Relaxed structures from a DFT study of Pd at the Σ3 (111)[1-10] symmetric tilt grain boundary in bcc Mo

They can include metastable forms and reference structures, such as a clean host or a free molecule. Learned potentials proposed many of the starting structures, and made any amorphous part.

A slab (Mo119Pd), relaxed in r2SCAN with the first 20 atoms held:
120
Lattice="8.9117 0 0 4.4559 7.7178 0 0 0 39.11" pbc="T T F"
Mo 5.629 3.098 18.113
Mo 10.085 3.098 18.113
Mo 7.857 6.957 18.113
Mo 12.313 6.957 18.113
Mo 1.177 0.522 18.783
Mo 5.633 0.522 18.783
Mo 3.405 4.381 18.783
Mo 7.861 4.381 18.783
Mo 3.335 1.945 20.019
Mo 7.791 1.945 20.019
Mo 5.563 5.804 20.019
Mo 10.019 5.804 20.019
Mo 1.04 0.786 21.205
Mo 5.496 0.786 21.205
Mo 3.268 4.644 21.205
Mo 7.724 4.644 21.205
Mo 5.498 3.351 21.928
Mo 9.954 3.351 21.928
Mo 7.726 7.21 21.928
Mo 12.182 7.21 21.928
Pd 3.405 1.799 6.368
Mo 7.861 1.776 6.493
Mo 5.615 5.665 6.494
Mo 10.107 5.665 6.494
Mo 5.683 3.113 7.23
Mo 10.039 3.113 7.23
Mo 7.862 6.888 7.229
Mo 12.317 6.947 7.231
Mo 1.199 0.522 7.979
Mo 5.612 0.521 7.978
Mo 3.405 4.348 7.979
Mo 7.861 4.37 8.019
Mo 7.861 1.784 8.947
Mo 5.619 5.667 8.949
Mo 10.104 5.667 8.949
Mo 3.405 1.8 8.966
Mo 5.633 3.085 9.84
Mo 10.09 3.085 9.84
Mo 7.861 6.946 9.838
Mo 12.317 6.946 9.853
Mo 1.18 0.516 10.781
Mo 5.632 0.516 10.781
Mo 3.406 4.371 10.781
Mo 7.861 4.374 10.777
Mo 3.406 1.801 11.692
Mo 7.862 1.801 11.699
Mo 5.633 5.661 11.699
Mo 10.09 5.661 11.699
Mo 5.637 3.088 12.61
Mo 10.087 3.087 12.61
Mo 7.862 6.943 12.609
Mo 12.318 6.945 12.609
Mo 1.184 0.516 13.513
Mo 5.629 0.516 13.513
Mo 3.406 4.366 13.513
Mo 7.862 4.372 13.514
Mo 3.407 1.798 14.424
Mo 7.862 1.796 14.42
Mo 5.633 5.658 14.42
Mo 10.092 5.658 14.42
Mo 5.636 3.087 15.328
Mo 10.09 3.087 15.328
Mo 7.863 6.944 15.326
Mo 12.319 6.945 15.324
Mo 1.174 0.521 16.219
Mo 5.633 0.521 16.219
Mo 3.404 4.383 16.219
Mo 7.86 4.381 16.22
Mo 3.407 1.8 17.15
Mo 7.863 1.799 17.154
Mo 5.634 5.66 17.154
Mo 10.091 5.66 17.154
Mo 3.266 2.073 22.867
Mo 7.722 2.072 22.866
Mo 5.494 5.932 22.866
Mo 9.95 5.932 22.866
Mo 1.042 0.781 23.799
Mo 5.497 0.781 23.799
Mo 3.27 4.64 23.8
Mo 7.725 4.64 23.8
Mo 5.494 3.357 24.684
Mo 9.95 3.357 24.684
Mo 7.722 7.216 24.684
Mo 12.178 7.216 24.684
Mo 3.266 2.069 25.587
Mo 7.722 2.068 25.587
Mo 5.494 5.928 25.587
Mo 9.95 5.928 25.587
Mo 1.039 0.781 26.494
Mo 5.495 0.781 26.494
Mo 3.267 4.64 26.494
Mo 7.723 4.64 26.494
Mo 5.495 3.355 27.411
Mo 9.951 3.355 27.411
Mo 7.723 7.214 27.411
Mo 12.179 7.214 27.411
Mo 3.267 2.069 28.325
Mo 7.722 2.069 28.325
Mo 5.495 5.928 28.325
Mo 9.95 5.928 28.325
Mo 1.039 0.779 29.26
Mo 5.495 0.779 29.26
Mo 3.267 4.638 29.26
Mo 7.723 4.638 29.26
Mo 5.495 3.352 30.153
Mo 9.951 3.352 30.153
Mo 7.723 7.211 30.153
Mo 12.179 7.211 30.153
Mo 3.267 2.063 31.159
Mo 7.723 2.063 31.159
Mo 5.495 5.922 31.159
Mo 9.951 5.922 31.159
Mo 1.039 0.778 31.882
Mo 5.495 0.778 31.882
Mo 3.267 4.637 31.882
Mo 7.723 4.637 31.882
Mo 5.495 3.345 32.606
Mo 9.951 3.345 32.606
Mo 7.723 7.204 32.606
Mo 12.179 7.204 32.606

A slab (Mo119Pd), relaxed in r2SCAN with the first 20 atoms held:
120
Lattice="8.9117 0 0 4.4559 7.7178 0 0 0 39.11" pbc="T T F"
Mo 5.629 3.098 18.113
Mo 10.085 3.098 18.113
Mo 7.857 6.957 18.113
Mo 12.313 6.957 18.113
Mo 1.177 0.522 18.783
Mo 5.633 0.522 18.783
Mo 3.405 4.381 18.783
Mo 7.861 4.381 18.783
Mo 3.335 1.945 20.019
Mo 7.791 1.945 20.019
Mo 5.563 5.804 20.019
Mo 10.019 5.804 20.019
Mo 1.04 0.786 21.205
Mo 5.496 0.786 21.205
Mo 3.268 4.644 21.205
Mo 7.724 4.644 21.205
Mo 5.498 3.351 21.928
Mo 9.954 3.351 21.928
Mo 7.726 7.21 21.928
Mo 12.182 7.21 21.928
Mo 7.861 1.746 6.503
Mo 5.584 5.687 6.505
Mo 10.137 5.687 6.505
Mo 12.317 6.952 7.242
Mo 5.684 3.117 7.275
Mo 10.038 3.117 7.275
Mo 7.861 6.892 7.272
Mo 1.198 0.528 8.037
Mo 5.612 0.528 8.037
Mo 3.405 4.358 8.036
Mo 7.861 4.378 8.023
Mo 3.405 1.804 8.819
Mo 7.861 1.774 8.951
Mo 5.608 5.677 8.952
Mo 10.115 5.677 8.952
Mo 5.644 3.095 9.844
Mo 10.078 3.095 9.844
Mo 7.861 6.937 9.843
Mo 12.317 6.949 9.877
Mo 1.191 0.525 10.777
Mo 5.62 0.525 10.777
Mo 3.405 4.361 10.778
Mo 7.861 4.376 10.78
Mo 3.405 1.803 11.656
Mo 7.861 1.805 11.705
Mo 5.633 5.663 11.705
Mo 10.089 5.663 11.705
Mo 5.635 3.089 12.612
Mo 10.089 3.088 12.612
Mo 7.862 6.946 12.612
Mo 12.318 6.947 12.605
Mo 1.189 0.521 13.513
Mo 5.622 0.521 13.513
Mo 3.406 4.361 13.513
Mo 7.862 4.374 13.513
Mo 3.406 1.8 14.428
Mo 7.862 1.796 14.423
Mo 5.632 5.66 14.423
Mo 10.093 5.66 14.422
Mo 5.636 3.089 15.327
Mo 10.089 3.089 15.327
Mo 7.863 6.944 15.325
Mo 12.319 6.946 15.323
Mo 1.174 0.522 16.218
Mo 5.633 0.522 16.218
Mo 3.404 4.384 16.218
Mo 7.86 4.381 16.218
Mo 3.407 1.8 17.149
Mo 7.863 1.799 17.155
Mo 5.633 5.661 17.156
Mo 10.092 5.661 17.156
Mo 3.266 2.073 22.866
Mo 7.722 2.073 22.868
Mo 5.494 5.932 22.867
Mo 9.949 5.932 22.868
Mo 1.042 0.781 23.798
Mo 5.498 0.781 23.798
Mo 3.27 4.641 23.798
Mo 7.725 4.64 23.798
Mo 5.494 3.358 24.685
Mo 9.95 3.358 24.685
Mo 7.722 7.217 24.685
Mo 12.178 7.217 24.685
Mo 3.266 2.07 25.589
Mo 7.722 2.071 25.588
Mo 5.495 5.927 25.588
Mo 9.949 5.927 25.588
Mo 1.035 0.78 26.497
Mo 5.498 0.78 26.497
Mo 3.267 4.646 26.497
Mo 7.723 4.642 26.493
Mo 5.495 3.356 27.413
Mo 9.951 3.356 27.413
Mo 7.723 7.215 27.413
Mo 12.179 7.215 27.41
Mo 3.267 2.071 28.294
Mo 7.723 2.069 28.331
Mo 5.493 5.93 28.332
Mo 9.952 5.93 28.332
Mo 1.029 0.776 29.256
Mo 5.505 0.776 29.256
Mo 7.723 4.64 29.251
Mo 3.267 4.651 29.257
Mo 5.491 3.352 30.156
Mo 9.955 3.351 30.156
Mo 7.723 7.219 30.158
Mo 12.178 7.213 30.176
Mo 3.267 2.066 31.034
Mo 7.723 2.068 31.17
Mo 5.499 5.921 31.171
Mo 9.947 5.921 31.171
Mo 1.047 0.787 31.91
Mo 5.487 0.787 31.91
Mo 3.267 4.628 31.91
Mo 7.723 4.638 31.889
Mo 5.525 3.366 32.63
Mo 9.921 3.366 32.63
Mo 7.723 7.176 32.629
Mo 12.179 7.208 32.633
Pd 3.268 2.06 33.623
